Relaxed structures: CaMg on amorphous Al2O3

The learned potential PET-MAD made the oxide and the electrode by melting and quenching. DFT then relaxed the atoms toward forces of 0.1 eV/Å.

A periodic stack of oxide and electrode (Al58Ca18Mg18O87), relaxed in r2SCAN:
181
Lattice="10.5 0 0 0 10.5 0 0 0 26.5312" pbc="T T T"
O 8.905 2.408 0.04
Al 2.506 6.239 0.01
O 9.172 5.809 0.203
Al 1.574 2.938 0.432
O 6.526 6.721 0.416
O 0.895 6.813 0.363
Al 8.431 10.168 0.546
O 3.346 2.388 0.622
Al 4.779 1.284 0.683
O 8.9 8.37 0.657
O 0.141 3.942 0.934
O 2.068 9.555 0.994
Al 5.212 5.793 1.165
O 0.905 1.437 1.38
Al 7.439 7.804 1.444
O 3.595 6.376 1.474
Al 0.009 5.613 1.56
O 6.87 9.406 1.59
Al 9.169 2.354 1.849
O 8.561 0.664 2.009
O 5.745 1.373 2.167
O 7.789 3.432 2.405
O 5.808 5.007 2.582
Al 2.098 9.484 2.745
O 1.232 6.048 2.828
Al 6.935 0.079 2.889
O 7.339 6.995 2.973
Al 7.707 5.147 3.059
O 9.439 5.555 3.063
Al 2.886 6.439 3.055
Al 0.944 1.243 3.186
O 10.182 2.515 3.343
Al 6.432 2.61 3.287
O 2.71 0.525 3.374
O 0.473 9.946 3.438
O 2.897 8.137 3.618
O 7.286 1.316 4.196
O 3.467 5.207 4.151
Al 5.298 5.033 4.315
Al 0.141 6.12 4.267
O 6.275 9.414 4.301
O 5.199 3.219 4.429
Al 6.85 7.709 4.521
O 7.204 4.73 4.712
O 1.314 1.844 5.01
Al 0.004 3.029 5.03
O 5.469 6.67 5.079
O 0.645 7.628 5.057
Al 0.151 9.343 5.102
Al 2.651 0.741 5.154
O 0.769 4.689 5.228
Al 2.61 8.143 5.426
O 8.213 7.517 5.557
O 4.283 1.006 5.75
Al 8.158 0.969 5.719
Al 2.555 4.946 5.697
O 1.861 9.741 5.815
Al 5.453 10.101 5.803
O 8.931 2.691 5.865
O 9.405 10.222 5.932
Al 4.809 2.717 6.092
Al 7.725 3.997 6.224
O 2.928 6.615 6.279
O 4.277 8.775 6.252
O 3.371 3.655 6.554
O 6.78 0.365 6.673
Al 4.737 7.057 6.755
O 6.284 3.242 6.974
Al 7.998 7.001 7.189
O 8.299 5.219 7.369
O 6.267 7.093 7.688
Al 9.447 9.755 8.045
O 8.683 8.095 8.393
Ca 2.359 9.404 8.354
Ca 6.894 1.518 8.663
Ca 2.709 3.421 8.819
Mg 9.649 4.28 8.777
Ca 6.182 4.967 8.799
Ca 6.413 8.453 9.622
Ca 10.361 1.24 10.241
Mg 4.21 0.652 10.262
Ca 9.959 7.618 10.358
Mg 3.375 6.536 10.669
Mg 5.053 3.151 11.438
Mg 8.224 3.795 11.443
Mg 0.84 4.614 11.389
Mg 2.394 9.29 11.879
Mg 7.36 0.644 12.046
Mg 6.112 5.827 12.106
Mg 2.34 2.036 12.244
Mg 4.6 0.393 13.361
Mg 3.359 4.787 13.528
Mg 4.563 7.824 13.564
Mg 1.253 6.972 13.801
Ca 10.355 10.151 13.969
Ca 10.338 3.371 14.298
Ca 6.353 3.194 14.484
Ca 8.231 6.47 14.864
Mg 2.957 2.234 15.137
Ca 6.78 9.945 15.992
Ca 3.058 9.341 16.089
Mg 5.018 6.158 16.354
Ca 1.683 5.134 16.956
Mg 1.03 1.329 17.273
Mg 8.71 3.719 17.381
Ca 10.102 8.405 17.454
Ca 4.775 2.592 17.857
Al 7.358 6.218 18.199
O 8.075 4.759 19.129
O 1.623 5.555 19.215
O 9.69 7.373 19.426
O 6.019 1.923 19.626
O 4.367 4.055 19.64
O 6.926 7.357 19.635
Ca 9.62 1.098 19.804
Al 3.237 5.344 19.928
Al 6.534 0.247 20.01
O 8.121 9.888 20.026
Ca 2.574 9.246 20.098
Al 0.321 6.257 20.179
Al 8.403 8.159 20.341
Al 5.426 7.84 20.486
O 3.859 6.945 20.598
O 5.092 9.631 20.573
Al 5.469 3.207 20.694
Al 8.335 4.25 20.781
O 8.612 2.584 21.302
O 1.184 7.376 21.31
O 9.9 5.079 21.365
O 6.562 4.467 21.524
O 2.722 4.845 21.645
O 6.595 0.707 21.789
O 2.985 0.066 22.039
Al 4.768 0.331 22.034
O 4.499 2.389 22.03
O 6.162 7.483 22.063
O 8.82 7.772 22.065
Al 2.626 6.575 22.28
Al 7.923 1.583 22.601
Al 2.981 3.359 22.598
Al 5.98 5.784 22.597
Al 0.008 7.645 22.834
O 1.228 3.087 22.856
Al 0.272 4.664 22.918
O 3.039 8.148 23.135
O 0.451 9.403 23.094
O 4.355 5.968 23.323
Al 7.412 7.918 23.339
Al 2.179 9.71 23.336
O 1.056 6.165 23.395
O 9.458 1.133 23.533
O 5.032 0.406 23.833
Al 5.202 2.165 23.949
O 6.975 2.36 23.873
O 7.762 9.581 23.899
O 7.119 6.157 23.953
Al 0.159 2.323 24.1
O 3.778 3.219 24.192
Al 4.294 7.495 24.191
Al 9.524 9.856 24.199
O 9.933 3.956 24.373
O 9.638 7.851 24.493
O 5.768 8.312 24.565
Al 6.133 9.995 24.957
O 2.192 10.085 25.078
O 1.114 1.958 25.504
Al 6.684 5.589 25.56
Al 7.312 2.31 25.694
O 3.372 7.558 25.714
O 7.504 4.117 25.754
O 5.452 2.347 25.88
Al 3.962 3.606 25.915
O 9.941 10.255 25.925
O 7.237 0.484 25.975
Al 9.272 4.127 26.073
O 5.023 5.018 26.116
Al 9.867 7.343 26.132
O 2.417 4.506 26.249
Al 3.238 9.263 26.243
Al 1.048 0.342 26.407
O 4.699 10.19 26.423

A periodic stack of oxide and electrode (Al58Ca18Mg18O87), relaxed in r2SCAN:
181
Lattice="10.5 0 0 0 10.5 0 0 0 27.0427" pbc="T T T"
O 9.983 0.677 0.054
O 7.223 2.161 0.258
O 2.45 1.406 0.443
O 6.865 7.263 0.483
O 2.236 9.514 0.544
Al 8.324 0.885 0.847
Al 2.145 7.659 0.762
Al 0.38 9.728 0.893
O 4.054 7.598 0.955
O 5.219 3.338 1.093
Al 7.017 3.846 1.147
O 0.307 2.868 1.322
Al 1.402 4.39 1.366
O 0.49 8.082 1.607
O 2.031 6.201 1.82
Al 2.594 0.346 1.885
O 10.34 5.082 2.054
Al 7.236 6.982 2.238
O 6.75 5.313 2.263
O 8.671 0.365 2.449
O 0.896 0.15 2.482
Al 4.215 3.121 2.532
O 7.976 3.255 2.497
O 2.749 4.028 2.476
Al 9.706 3.508 2.563
Al 0.15 6.709 2.64
Al 4.364 7.99 2.643
O 3.637 1.495 2.962
O 8.835 7.138 3.05
O 6.123 8.219 2.961
O 3.601 9.53 3.021
Al 10.021 0.699 3.497
Al 2.627 5.515 3.484
O 4.051 6.606 3.749
Al 7.107 4.311 3.842
O 5.279 3.712 3.886
O 10.092 2.442 3.959
O 1.151 6.327 4.14
Al 4.07 0.312 4.179
O 8.889 4.808 4.411
O 5.865 0.311 4.46
Al 6.396 9.114 4.48
Al 8.52 6.546 4.746
O 6.791 6.029 4.763
O 2.793 4.274 4.909
O 9.727 10.475 5.124
O 7.474 2.93 5.188
Al 5.17 6.593 5.175
Al 9.257 3.29 5.322
O 7.778 8.459 5.293
Al 4.432 3.904 5.461
Al 6.408 1.614 5.627
O 5.125 8.36 5.583
O 3.43 0.249 5.821
Al 1.155 6.913 5.829
O 9.88 7.225 5.765
Al 9.41 8.907 5.826
O 2.053 8.351 5.968
O 4.908 2.38 6.23
Al 1.653 4.113 6.235
O 10.459 3.806 6.444
O 4.737 5.389 6.355
Al 3.483 9.075 6.589
O 7.178 0.67 6.889
Al 9.047 0.743 6.851
O 1.766 5.715 6.943
Al 3.58 1.514 7.225
O 2.357 2.811 7.187
O 9.16 9.495 7.445
Ca 6.822 8.898 7.596
Ca 3.552 5.824 8.286
Ca 0.339 2.838 8.454
Ca 6.698 1.508 9.115
Mg 3.9 9.616 9.34
Ca 9.875 9.642 9.541
Mg 3.515 2.074 10.208
Mg 1.653 7.567 10.479
Mg 6.96 9.191 11.007
Mg 2.225 4.733 11.489
Mg 4.513 7.269 11.466
Ca 5.912 4.182 11.554
Mg 1.686 10.449 11.746
Ca 9.226 6.322 11.76
Ca 9.906 2.325 12.071
Mg 4.496 10.218 12.382
Mg 9.443 9.439 13.104
Mg 3.173 2.275 13.31
Mg 4.072 5.209 13.938
Ca 1.983 7.865 13.938
Ca 6.433 7.869 14.113
Ca 6.811 1.447 14.159
Mg 1.027 0.704 14.876
Ca 0.937 4.282 15.168
Mg 9.441 7.109 15.606
Mg 6.81 4.761 15.812
Ca 4.075 10.152 15.965
Mg 4.059 3.124 16.212
Mg 9.094 10.132 16.334
Mg 3.789 6.472 16.581
Ca 6.844 7.948 18.044
Ca 1.363 8.471 17.983
Ca 6.699 1.627 18.145
Ca 0.953 1.607 18.571
Mg 5.257 4.819 18.612
Ca 9.056 4.66 18.809
Al 3.815 10.196 19.268
O 2.05 9.911 19.754
O 4.712 1.292 19.929
O 7.67 8.392 20.018
O 7.465 0.584 20.066
O 10.019 0.615 20.337
O 2.202 2.261 20.323
O 10.165 3.402 20.344
Al 8.842 2.073 20.416
O 4.807 4.054 20.412
O 4.866 9.463 20.641
Al 8.66 9.741 20.553
Al 3.862 2.601 20.788
Al 7.549 6.766 20.795
Al 5.918 0.397 20.9
Al 0.811 10.06 20.989
O 5.631 6.739 21.124
O 10.187 8.709 21.186
Al 1.146 3.301 21.267
O 7.372 4.87 21.578
Al 5.636 5.035 21.578
O 2.208 4.584 21.714
Al 4.774 8.125 21.745
O 8.491 2.28 22.237
O 8.319 9.915 22.312
O 6.138 1.159 22.416
O 8.114 7.216 22.483
O 3.963 2.606 22.627
Al 8.311 3.975 22.739
O 3.301 8.268 22.731
O 1.246 10.292 22.714
Al 9.356 8.467 22.83
O 0.841 2.554 22.923
Al 3.297 4.23 22.989
O 4.894 5.023 23.205
O 5.692 8.585 23.193
Al 7.846 0.857 23.25
Al 1.826 8.798 23.512
O 9.721 4.652 23.575
Al 0.587 1.05 23.815
Al 5.125 1.682 23.806
Al 7.085 7.743 23.83
O 0.351 7.883 23.786
Al 0.665 3.845 24.118
Al 4.271 9.115 24.22
O 9.44 0.61 24.311
O 7.424 4.017 24.294
O 4.107 0.382 24.402
O 2.25 4.629 24.355
O 8.392 8.638 24.593
O 6.709 0.806 24.695
Al 5.782 4.747 24.779
O 6.676 6.449 24.995
O 2.636 9.118 25.034
O 5.142 3.03 25.18
O 1.52 1.213 25.276
Al 8.912 4.345 25.336
Al 0.208 7.377 25.512
O 10.315 3.261 25.594
O 5.309 8.696 25.686
Al 9.111 9.968 25.678
O 9.458 6.152 25.782
Al 2.735 5.286 25.933
O 4.488 5.708 25.947
Al 2.914 0.263 26.035
Al 6.167 10.242 26.004
O 1.758 6.786 26.226
O 10.341 8.871 26.338
Al 7.834 6.414 26.355
Al 5.199 7.226 26.68
O 4.857 0.605 26.839
Al 0.893 2.185 26.797
Al 5.485 2.241 26.765
O 2.023 4.023 26.842
O 7.725 4.688 26.765
O 7.706 10.051 26.836

A periodic stack of oxide and electrode (Al58Ca18Mg18O87), relaxed in r2SCAN:
181
Lattice="10.5 0 0 0 10.5 0 0 0 27.5081" pbc="T T T"
O 8.747 8.529 0.013
O 6.455 0.285 0.328
O 1.027 0.99 0.307
O 6.143 7.661 0.434
O 8.713 2.099 0.468
Al 6.898 6.108 0.637
Al 7.088 9.12 0.587
Al 9.829 7.347 0.774
Al 3.871 6.277 1.143
Al 10.254 1.759 1.241
Al 2.55 1.627 1.278
O 5.397 5.228 1.271
Al 2.338 8.964 1.415
Al 7.58 1.155 1.702
O 8.405 6.514 1.655
O 0.86 7.868 1.677
O 3.599 2.934 1.971
O 3.607 7.866 2.132
O 2.702 0.048 2.223
O 6.517 2.453 2.198
Al 5.263 3.608 2.19
O 2.669 5.407 2.227
O 7.596 9.813 2.179
O 1.107 2.33 2.438
O 9.325 1.207 2.663
Al 1.474 6.566 2.829
O 10.471 5.676 3.11
Al 8.74 6.125 3.313
Al 2.89 3.816 3.375
Al 0.09 1.592 3.801
O 4.682 4.288 3.792
Al 7.502 9.209 3.8
Al 3.964 8.042 3.943
Al 2.745 0.455 3.956
O 5.9 8.456 4.059
O 2.092 7.452 4.249
O 8.514 7.675 4.165
O 8.473 4.651 4.318
O 3.28 2.065 4.427
O 1.079 0.328 4.61
Al 10.429 4.624 4.589
O 1.816 4.551 4.688
O 3.66 9.672 4.718
O 7.877 10.442 4.95
O 10.417 2.864 4.974
O 4.532 6.791 5.187
Al 4.895 5.097 5.326
O 6.229 2.384 5.508
Al 7.461 3.786 5.547
O 10.229 6.078 5.697
Al 5.949 7.78 5.692
Al 4.441 2.335 5.75
Al 1.226 7.16 5.783
Al 9.079 7.504 5.878
Al 7.459 1.123 6.118
O 0.031 8.509 6.051
O 6.433 5.084 6.169
O 3.914 3.987 6.346
Al 0.814 10.075 6.259
O 8.458 2.639 6.51
Al 2.216 4.562 6.474
Al 3.87 9.898 6.513
O 7.487 7.822 6.604
Al 10.259 2.516 6.773
O 4.281 1.045 6.915
O 5.24 8.872 6.891
O 2.16 6.269 6.964
O 2.272 9.395 7.025
O 10.426 0.797 7.108
O 1.135 3.494 7.347
O 7.248 0.265 7.662
Al 6.793 8.992 7.976
Ca 6.124 5.38 8.571
Ca 2.307 7.739 8.769
Ca 5.52 1.255 8.912
Ca 9.267 0.248 9
Ca 1.708 3.335 9.599
Mg 9.25 7.158 9.826
Mg 8.693 3.736 10.015
Mg 5.705 8.418 10.452
Mg 5.248 3.428 11.505
Mg 7.233 5.965 11.901
Mg 8.277 9.29 12.136
Ca 10.337 1.574 12.23
Mg 0.214 5.288 12.23
Ca 3.657 6.32 12.158
Ca 3.781 0.339 12.27
Ca 0.984 8.626 12.756
Mg 2.539 3.299 13.535
Mg 6.912 1.395 13.562
Mg 5.915 8.419 13.736
Ca 8.884 6.985 14.789
Mg 9.163 10.427 14.942
Ca 5.438 4.739 14.984
Mg 1.624 0.698 15.11
Ca 9.47 3.438 15.097
Mg 1.647 5.91 15.125
Mg 3.496 8.724 15.308
Mg 4.576 1.291 15.447
Mg 0.681 8.607 16.776
Mg 7.085 1.837 17.04
Mg 2.562 3.362 16.95
Ca 6.907 8.965 17.179
Ca 10.223 1.259 17.859
Ca 3.316 6.552 18.209
Ca 3.473 0.133 18.334
Ca 10.288 5.569 18.328
Ca 6.637 4.908 18.553
Al 8.681 9.927 19.993
O 9.833 0.933 20.092
Al 8.381 2.191 20.194
O 10.445 9.107 20.277
O 9.683 6.131 20.44
O 2.635 9.946 20.376
O 7.042 3.557 20.533
O 6.934 6.089 20.521
O 3.281 6.687 20.522
Al 0.898 0.027 20.84
O 7.481 0.692 20.847
O 4.843 1.433 20.763
O 5.328 8.903 20.836
O 1.526 1.908 20.937
Al 3.498 8.469 20.936
O 9.412 3.46 21.124
O 3.807 3.709 21.146
Al 8.345 5.024 21.082
Al 9.823 7.752 21.135
Al 5.528 3.07 21.228
Al 6.659 7.677 21.19
O 8.2 8.528 21.248
Al 5.912 0.078 21.339
Al 3.217 1.954 21.321
Al 3.032 5.281 21.625
Al 0.519 3.145 21.754
O 1.287 4.811 22.023
O 0.328 7.52 22.647
O 0.986 10.2 22.619
O 3.203 8.221 22.674
O 8.678 5.62 22.785
O 6.229 7.417 22.942
O 3.221 1.441 23.009
O 5.666 2.943 22.979
Al 0.028 5.813 22.973
O 5.647 0.072 23.079
O 4.008 5.56 23.163
O 0.567 2.531 23.41
Al 4.493 7.267 23.51
Al 1.58 8.632 23.524
Al 1.662 0.927 23.735
Al 4.801 1.576 23.872
Al 7.438 6.4 23.883
Al 5.08 4.302 24.027
O 0.256 5.247 24.631
O 6.322 5.314 24.587
Al 5.798 9.664 24.64
O 2.223 9.876 24.755
O 4.123 3.091 24.878
O 1.947 7.326 24.913
Al 0.47 3.366 25.012
O 4.623 8.279 24.985
O 8.634 6.971 25.098
O 7.328 9.349 25.281
O 5.037 0.596 25.362
O 1.538 1.696 25.429
Al 8.854 8.727 25.726
O 10.306 9.655 25.651
O 9.385 3.603 25.79
Al 9.296 5.479 25.942
Al 3.089 8.25 25.937
Al 2.91 2.732 26.051
O 1.832 4.128 26.122
Al 1.588 5.951 26.059
Al 1.241 10.445 26.266
O 6.377 2.759 26.557
Al 7.968 3.269 26.847
Al 5.439 1.37 26.891
O 0.033 6.267 27.028
O 7.888 5.078 27.081
O 3.066 6.647 27.069
O 2.419 9.309 27.21
O 3.649 1.735 27.308

A periodic stack of oxide and electrode (Al58Ca18Mg18O87), relaxed in r2SCAN:
181
Lattice="10.5 0 0 0 10.5 0 0 0 27.0931" pbc="T T T"
O 7.91 0.07 0.106
Al 1.922 3.721 0.074
Al 4.643 5.024 0.408
Al 7.323 6.701 0.363
O 4.363 10.024 0.677
O 2.897 4.985 0.778
O 4.844 2.044 0.883
O 3.161 7.97 1.031
Al 6.474 2.742 1.218
Al 2.431 9.675 1.225
Al 0.45 1.624 1.278
Al 1.515 7.188 1.279
O 6.621 8.175 1.329
O 0.17 5.845 1.455
O 1.124 3.22 1.61
O 5.86 4.389 1.615
Al 4.856 8.236 1.595
Al 8.197 0.29 1.809
O 1.949 0.804 1.865
Al 5.005 0.6 2.071
O 0.987 8.795 2.054
O 6.739 1.206 2.238
O 7.793 6.251 2.168
O 9.565 1.357 2.291
Al 1.584 4.798 2.535
O 8.815 9.319 2.487
Al 7.751 7.981 2.75
O 2.138 6.482 2.864
O 4.923 6.634 2.898
O 4.999 9.457 2.902
Al 9.427 5.663 3.037
Al 2.511 2.05 3.055
Al 6.307 5.367 3.097
O 2.928 3.775 3.266
O 4.12 1.376 3.491
Al 10.409 8.859 3.551
O 0.323 4.846 3.887
O 9.378 7.329 3.85
Al 9.876 1.488 4.026
Al 3.446 6.75 3.96
O 1.127 1.852 4.211
O 7.95 5.183 4.333
O 6.912 7.943 4.338
O 5.641 4.37 4.466
Al 5.46 8.924 4.482
O 9.842 10.293 4.607
O 8.311 2.068 4.661
Al 3.913 4.083 4.73
O 3.93 8.167 4.976
O 1.158 8.534 4.986
O 2.927 5.511 5.2
Al 4.492 1.312 5.327
Al 7.362 3.63 5.268
Al 8.087 6.892 5.336
O 5.738 10.454 5.275
Al 1.134 5.022 5.493
Al 7.176 0.96 5.573
O 3.447 2.729 5.716
Al 2.675 9.159 5.748
O 2.95 0.373 5.84
Al 1.801 1.918 5.924
O 6.129 2.311 5.994
O 0.932 3.493 6.332
Al 9.723 10.351 6.373
O 0.402 6.177 6.571
Al 0.706 7.859 6.622
O 8.075 0.181 6.81
O 0.334 1.159 6.802
O 8.433 3.679 6.771
O 2.254 8.439 7.319
Al 10.078 2.842 7.405
O 10.092 8.98 7.378
Ca 9.16 5.622 7.981
Ca 6.99 2.689 8.406
Ca 7.753 9.005 8.381
Ca 3.661 7.287 8.74
Ca 1.115 10.22 8.879
Mg 2.782 3.193 9.61
Mg 10.204 3.01 10.098
Ca 4.707 0.57 10.63
Mg 5.146 4.802 10.673
Mg 8.547 0.516 10.988
Mg 8.25 5.395 11.093
Mg 10.069 8.215 11.528
Mg 2.677 8.571 11.734
Mg 1.295 1.067 12.03
Ca 6.365 8.143 12.073
Ca 1.476 5.202 12.156
Mg 3.926 2.832 13.032
Mg 9.393 2.893 13.061
Mg 6.706 1.207 13.416
Mg 6.529 4.318 13.392
Mg 4.101 10.207 14.012
Mg 9.343 10.378 14.017
Ca 8.889 6.435 14.253
Ca 1.402 8.399 14.831
Ca 1.537 1.834 15.322
Ca 4.321 5.795 15.519
Mg 5.014 2.025 16.014
Mg 0.895 5.017 15.982
Ca 6.735 9.11 16.056
Ca 8.296 3 16.176
Mg 9.155 6.406 17.513
Ca 10.023 10.043 17.672
Ca 3.531 10.05 17.896
Mg 1.627 7.266 17.953
Ca 6.449 5.966 19.42
O 8.906 5.921 19.545
O 2.751 0.169 19.949
O 10.346 0.245 19.899
Al 9.687 7.554 19.93
Ca 7.111 9.76 19.867
Al 1.244 9.766 20.398
O 7.683 1.331 20.494
O 7.252 4.027 20.526
Al 8.915 4.61 20.706
O 0.87 7.999 20.661
Al 9.409 1.414 20.782
O 9.983 3.119 20.844
O 4.782 2.586 20.877
Al 3.376 1.427 20.966
Al 6.549 2.535 21.084
O 8.473 8.162 21.056
O 5.819 7.217 21.26
O 2.409 2.889 21.367
O 0.522 5.538 21.402
Al 0.959 3.824 21.603
O 3.146 5.509 21.792
Al 1.763 6.849 21.793
Al 3.933 3.902 21.888
O 3.26 7.941 22.069
Al 7.121 8.05 22.142
O 1.431 10.089 22.216
Al 4.503 6.606 22.347
O 6.763 9.723 22.349
O 5.492 4.891 22.441
O 8.692 5.258 22.368
O 3.9 0.521 22.479
O 9.324 0.777 22.504
Al 3.025 9.491 22.824
O 6.473 1.89 22.86
Al 7.625 0.524 23.075
Al 7.119 5.372 23.087
Al 0.252 0.205 23.35
O 0.648 4.049 23.32
Al 10.256 5.647 23.273
O 0.95 7.043 23.5
Al 4.833 1.573 23.553
O 4.099 3.194 23.58
O 6.997 7.079 23.606
O 0.918 1.56 24.311
O 4.606 6.346 24.259
Al 4.964 4.554 24.422
O 2.941 8.988 24.522
O 6.771 4.554 24.625
Al 0.236 3.172 24.732
O 7.825 0.256 24.818
O 0.326 9.662 24.777
O 9.471 5.492 24.851
Al 1.29 8.135 24.941
O 9.045 2.79 24.992
O 4.515 0.951 25.207
Al 5.968 7.241 25.157
O 5.523 8.972 25.514
Al 8.144 4.201 25.695
Al 1.121 0.591 25.791
Al 3.955 9.781 25.897
O 7.636 7.772 26.038
Al 7.228 9.477 25.98
Al 8.497 1.439 26.097
O 4.551 3.91 26.07
O 0.65 4.222 26.143
Al 4.123 2.2 26.399
O 2.372 2.179 26.471
Al 10.204 5.774 26.529
O 0.905 7.19 26.464
O 2.196 9.992 26.593
O 10.29 1.227 26.792
O 5.642 6.323 26.794
O 7.485 2.77 26.858
O 8.466 5.368 27.018

A periodic stack of oxide and electrode (Al58Ca18Mg18O87), relaxed in r2SCAN:
181
Lattice="10.5 0 0 0 10.5 0 0 0 26.2535" pbc="T T T"
O 7.593 8.431 0.016
Al 9.945 3.338 0.307
O 6.986 5.8 0.599
Al 0.127 6.434 0.672
O 1.839 6.447 0.871
O 1.26 3.273 0.993
O 4.369 1.595 1.115
O 9.062 1.919 1.061
O 3.992 4.587 1.188
O 2.745 9.504 1.2
Al 7.257 1.758 1.297
O 6.462 3.39 1.325
O 9.87 4.941 1.277
O 6.572 0.109 1.396
Al 9.914 0.408 1.5
Al 4.807 10.261 1.497
O 0.036 7.908 1.747
Al 7.183 8.957 1.69
O 5.423 8.518 1.892
Al 4.825 3.153 1.958
O 0.918 1.004 2.108
Al 2.783 5.558 2.058
Al 1.835 8.161 2.082
Al 6.958 5.889 2.393
O 7.766 7.485 2.627
O 8.775 9.817 2.553
Al 1.37 2.82 2.73
Al 2.394 0.258 2.831
O 3.072 7.145 2.845
Al 9.596 4.7 3.019
Al 9.398 7.93 3.129
O 4.172 10.487 3.142
O 7.471 1.828 3.152
O 7.875 4.625 3.226
Al 4.717 7.577 3.237
O 5.474 5.986 3.331
O 2.111 4.568 3.365
O 1.519 9.35 3.542
O 10.357 3.229 3.598
O 2.468 1.841 3.724
O 5.277 3.306 3.656
O 9.961 6.241 3.711
Al 8.078 0.415 3.984
Al 7.128 3.301 4.204
O 9.743 0.567 4.66
Al 4.97 10.224 4.706
Al 4.829 4.614 4.821
O 4.731 8.465 4.757
O 9.784 8.377 4.862
Al 0.434 9.735 4.935
O 6.753 10.237 4.897
Al 10.035 2.287 5.119
Al 2.268 5.011 5.203
O 8.371 2.731 5.419
O 3.763 6.004 5.359
Al 10.049 6.643 5.423
Al 2.706 2.023 5.484
O 3.383 3.643 5.593
O 6.404 4.409 5.614
O 3.771 0.54 5.788
O 0.892 5.706 6.034
O 1.014 2.253 6.058
Al 4.455 7.419 6.179
O 1.216 9.967 6.425
O 8.7 6.43 6.489
O 6.072 7.067 6.712
Ca 7.614 8.71 6.803
Al 7.099 5.616 6.891
Al 2.863 10.009 7.1
O 3.407 8.313 7.214
Ca 7.234 2.68 7.35
Ca 0.528 1.03 8.157
Ca 10.126 5.492 8.23
Ca 2.62 7.937 9.332
Ca 4.35 1.12 9.4
Mg 7.631 0.346 9.665
Ca 6.039 5.18 9.882
Mg 8.966 3.068 10.121
Mg 9.227 8.421 10.48
Mg 5.756 8.665 10.847
Ca 2.048 3.672 11.238
Mg 10.089 0.775 11.873
Mg 0.689 6.688 12.047
Mg 3.847 6.654 12.27
Ca 6.34 2.489 12.438
Ca 2.754 10.197 12.527
Mg 9.512 3.622 12.991
Mg 7.455 9.879 12.956
Ca 7.685 6.437 13.241
Mg 10.031 8.783 13.947
Mg 5.151 8.355 14.397
Mg 1.521 2.506 14.471
Mg 2.181 7.836 14.654
Mg 9.283 1.065 14.77
Mg 0.236 5.529 14.796
Ca 3.869 5.043 15.498
Ca 4.701 1.096 15.623
Ca 7.877 3.789 16.051
Mg 7.524 9.447 16.061
Mg 1.345 10.408 16.125
Mg 6.667 6.73 16.847
Ca 10.059 7.548 17.544
Ca 3.762 8.382 17.572
Ca 0.773 3.188 17.794
Ca 5.072 3.385 18.877
Al 2.69 5.57 18.857
O 2.808 3.748 19.232
Al 8.367 4.346 19.341
O 6.657 4.806 19.742
O 9.301 7.955 19.727
O 8.3 2.486 19.839
O 3.747 8.736 19.782
O 6.694 10.045 19.871
O 1.46 6.698 20.004
O 0.362 3.148 20.08
O 3.972 6.024 20.072
Al 7.75 8.593 20.223
O 0.415 0.555 20.369
Al 7.16 1.225 20.396
Al 5.667 6.002 20.495
Al 5.162 9.361 20.526
Al 2.027 3.059 20.626
O 5.617 1.988 20.665
O 9.452 5.322 20.674
Al 10.313 6.903 20.713
O 6.107 7.738 20.712
Al 9.744 1.77 20.76
Al 2.823 7.587 20.824
O 2.759 1.63 21.426
Al 1.609 0.198 21.515
O 8.425 0.612 21.503
Al 10.427 4.255 21.724
O 1.897 8.938 21.659
O 1.729 4.32 21.886
Al 4.478 1.755 21.99
O 7.925 8.515 22.027
O 4.698 10.305 21.956
O 9.953 2.667 22.292
O 6.114 5.758 22.256
O 4.386 3.722 22.409
O 3.289 6.792 22.382
O 0.017 7.235 22.518
Al 3.119 5.015 22.657
Al 6.629 7.436 22.678
Al 8.45 10.012 22.879
Al 5.988 4.193 23.083
O 0.906 0.107 23.184
O 7.337 3.062 23.21
Al 0.927 8.739 23.168
O 9.728 4.847 23.35
O 5.242 8.219 23.557
O 5.12 1.485 23.698
Al 5.213 10.02 23.657
Al 9.163 3.161 23.814
Al 9.41 6.493 23.775
O 6.952 10.27 23.794
O 9.627 9.121 23.915
Al 7.103 1.518 24.115
O 7.625 6.849 24.123
Al 3.701 7.244 24.116
O 8.908 1.252 24.166
O 3.038 5.477 24.373
O 2.328 8.492 24.493
Al 0.09 0.761 24.664
O 5.739 4.435 24.86
O 0.286 2.666 25.022
O 3.524 3.043 25.353
O 9.96 7.046 25.429
O 4.418 10.295 25.415
O 1.816 0.78 25.502
Al 4.729 1.691 25.512
O 8.585 3.808 25.488
Al 4.141 4.891 25.607
O 4.784 6.756 25.562
Al 6.566 7.042 25.623
Al 9.206 8.702 25.567
O 6.546 1.889 25.743
Al 2.706 9.793 25.671
Al 1.923 2.515 25.784
Al 6.989 4.152 26.075
O 10.039 10.135 26.178
